Relaxed surfaces of WTaO4 (I41md)

Miller indices refer to the conventional cell with roughly a = 6.9 Å, c = 5.8 Å. A slab's termination, or an adsorbate's site, needn't be the most stable one. Unless it was free, the lattice is the bulk crystal's, which may come from another functional.

A (100) slab (32 O, 8 Ta and 8 W atoms), relaxed in r2SCAN:
48
Lattice="5.7096 0 0 0 6.9316 0 0 0 28.3754" pbc="T T F"
O 0.033 3.466 7.556
O 2.867 3.466 7.559
Ta 4.332 3.466 8.813
O 4.255 1.37 8.868
W 1.477 3.466 8.857
O 4.255 5.561 8.868
O 1.409 1.533 8.959
O 1.409 5.398 8.959
W 0.125 0 9.121
Ta 2.726 0 9.258
O 2.833 3.466 10.316
O 5.708 3.466 10.296
O 0.013 0 10.981
O 2.833 0 11.124
W 2.97 3.466 12.287
O 4.257 1.927 12.388
O 1.408 2.043 12.368
Ta 5.591 3.466 12.409
O 1.408 4.889 12.368
O 4.257 5.005 12.388
Ta 1.279 0 12.581
W 4.426 0 12.568
O 2.835 0 13.971
O 5.684 0 14.122
O 2.829 3.466 14.253
O 5.69 3.466 14.405
W 1.571 3.466 15.807
Ta 4.133 3.466 15.794
Ta 2.736 0 15.966
O 4.262 1.423 16.007
O 1.402 1.539 15.987
O 1.402 5.392 15.987
O 4.262 5.509 16.007
W 0.115 0 16.088
O 5.688 3.466 17.251
O 2.867 3.466 17.395
O 2.854 0 18.079
O 5.688 0 18.059
Ta 5.581 3.466 19.117
W 2.98 3.466 19.254
O 4.264 1.932 19.416
O 4.264 4.999 19.416
W 4.332 0 19.518
O 1.4 2.095 19.507
O 1.4 4.836 19.507
Ta 1.478 0 19.563
O 0.013 0 20.816
O 2.888 0 20.82

A (110) slab (24 O, 6 Ta and 6 W atoms), relaxed in r2SCAN:
36
Lattice="5.6721 0 0 -2.7985 4.9337 0 0 0 29.3299" pbc="T T F"
O -0.593 3.722 7.18
O 2.846 1.702 7.615
W -1.387 2.626 8.474
Ta 2.645 0.051 8.626
O 4.388 0.719 9.446
O 0.261 3.18 9.519
O 3.107 3.172 9.914
O 1.469 0.75 9.98
Ta 1.476 2.602 11.031
W 2.695 4.862 10.956
O -0.24 1.79 11.962
O 1.119 4.328 12.051
O -1.735 4.284 12.362
O 2.619 1.769 12.453
Ta -1.413 2.579 13.44
W -0.111 4.852 13.436
O 4.359 0.751 14.434
O 0.203 3.211 14.524
O 1.602 0.745 14.806
O 2.96 3.217 14.896
Ta -0.013 0.112 15.889
W 1.288 2.385 15.894
O 1.22 4.236 16.877
O -0.336 1.818 16.968
O 2.518 1.861 17.279
O -1.64 4.256 17.368
Ta 2.875 0.136 18.299
W 4.094 2.395 18.373
O 4.506 0.705 19.416
O 0.07 3.217 19.35
O 1.66 0.713 19.811
O 2.989 3.186 19.884
Ta 1.246 2.518 20.704
W 0.013 0.159 20.856
O 1.446 4.169 21.715
O 0.806 1.255 22.15

A (310) slab (48 O, 12 Ta and 12 W atoms), relaxed in r2SCAN with the first 32 atoms held:
72
Lattice="5.7096 0 0 -2.8548 10.9598 0 0 0 28.9025" pbc="T T F"
O -1.456 8.036 11.834
O 1.416 7.925 11.871
O -0.028 2.801 11.957
O 2.844 2.838 12.067
Ta -0.088 6.576 12.321
W 2.987 6.576 12.321
O 2.844 10.314 12.574
O -0.028 10.35 12.685
O 4.254 5.116 12.807
O 1.416 5.227 12.77
Ta 1.339 3.288 13.417
W 4.415 3.288 13.417
O 4.254 1.46 14.026
O 1.416 1.349 14.063
O 2.827 7.185 14.149
O -0.011 7.222 14.259
W 2.987 0 14.513
Ta 5.621 0 14.513
O 2.844 3.738 14.766
O -0.028 3.775 14.877
O 1.399 9.5 14.999
O -1.438 9.611 14.962
Ta -1.516 7.672 15.609
W 1.56 7.672 15.609
O 1.399 5.844 16.218
O 2.827 0.609 16.34
O -1.438 5.733 16.255
O -0.011 0.646 16.451
W 0.133 4.384 16.705
Ta 2.766 4.384 16.705
O -0.011 8.122 16.958
O 2.827 8.159 17.069
O 1.519 9.203 6.658
O -1.386 9.912 7.476
O 0.053 5.083 7.752
O 2.859 5.098 7.758
W 0.153 8.814 7.874
Ta 2.842 8.823 8.08
O -1.443 7.431 8.331
O 1.397 7.338 8.388
Ta -1.367 5.4 8.921
W 1.494 5.509 9.033
O 4.252 3.453 9.544
O 1.369 3.701 9.642
O 0.013 9.334 9.745
O 2.843 9.459 9.89
W 0.13 2.205 10.16
Ta 2.705 2.254 10.272
O 4.231 0.843 10.409
O -0.017 5.939 10.352
O 2.856 5.935 10.396
O 1.418 0.714 10.551
W -1.292 9.855 11.21
Ta 1.285 9.865 11.235
O 1.383 2.898 17.12
O 4.276 3.042 17.176
W 1.533 1.102 17.742
Ta 4.38 1.157 17.908
O -1.489 10.24 18.348
O 0.029 4.967 18.589
O 1.392 10.118 18.592
O 2.814 5.026 18.688
Ta -0.17 8.753 18.737
W 2.979 8.754 18.871
O 0.08 1.54 19.05
O 2.878 1.517 19.043
O -1.416 7.268 19.404
O 1.363 7.62 19.621
Ta 1.402 5.689 19.977
W -1.259 5.44 20.059
O 0.124 4.765 21.137
O 2.923 5.754 21.177

A (101) slab (48 O, 12 Ta and 12 W atoms), relaxed in r2SCAN with the first 26 atoms held:
72
Lattice="6.9316 0 0 0 8.9803 0 0 0 28.121" pbc="T T F"
W 3.466 0.776 11.857
W 0 5.266 11.857
O 0 1.965 12.65
O 3.466 6.455 12.65
O 1.539 4.461 12.835
O 5.393 4.461 12.835
O 1.927 8.951 12.835
O 5.005 8.951 12.835
O 3.466 2.365 12.958
W 3.466 4.358 12.959
O 0 6.855 12.958
W 0 8.849 12.959
Ta 0 3.591 13.89
Ta 3.466 8.082 13.89
O 0 0.251 14.915
O 3.466 4.741 14.915
Ta 3.466 2.684 14.992
Ta 0 7.174 14.992
O 1.422 2.635 15.051
O 5.509 2.635 15.051
O 2.044 7.125 15.051
O 4.888 7.125 15.051
O 3.466 0.63 15.249
O 0 5.12 15.249
W 0 1.636 16.264
W 3.466 6.126 16.264
W 0 8.768 7.682
O 1.625 7.944 8.1
O 5.307 7.944 8.1
O 3.466 0.999 8.398
O 1.88 3.351 8.396
O 5.052 3.351 8.396
O 0 5.5 8.468
O 0 1.432 8.556
W 0 3.567 8.627
O 3.466 5.97 8.558
W 3.466 7.874 8.587
Ta 3.466 2.61 9.274
Ta 0 7.087 9.533
O 0 3.864 10.517
Ta 3.466 6.214 10.547
O 3.466 8.385 10.485
Ta 0 1.786 10.606
O 2.048 1.795 10.644
O 4.884 1.795 10.644
O 1.438 6.287 10.686
O 5.494 6.287 10.686
O 3.466 4.234 10.821
O 0 8.74 10.873
O 3.466 2.827 17.013
O 0 7.301 17.095
O 0 3.239 17.245
O 1.424 0.807 17.26
O 5.508 0.807 17.26
O 1.929 5.302 17.252
O 5.003 5.302 17.252
W 0 5.206 17.442
W 3.466 0.793 17.484
O 3.466 7.762 17.523
Ta 3.466 4.502 18.279
Ta 0 8.61 18.688
Ta 0 3.338 19.212
O 2.063 3.138 19.39
O 4.868 3.138 19.39
O 0 5.245 19.452
Ta 3.466 7.811 19.497
O 1.489 7.862 19.529
O 5.442 7.862 19.529
O 0 1.31 19.558
O 3.466 5.856 19.642
W 3.466 1.802 19.673
O 3.466 0.346 20.801
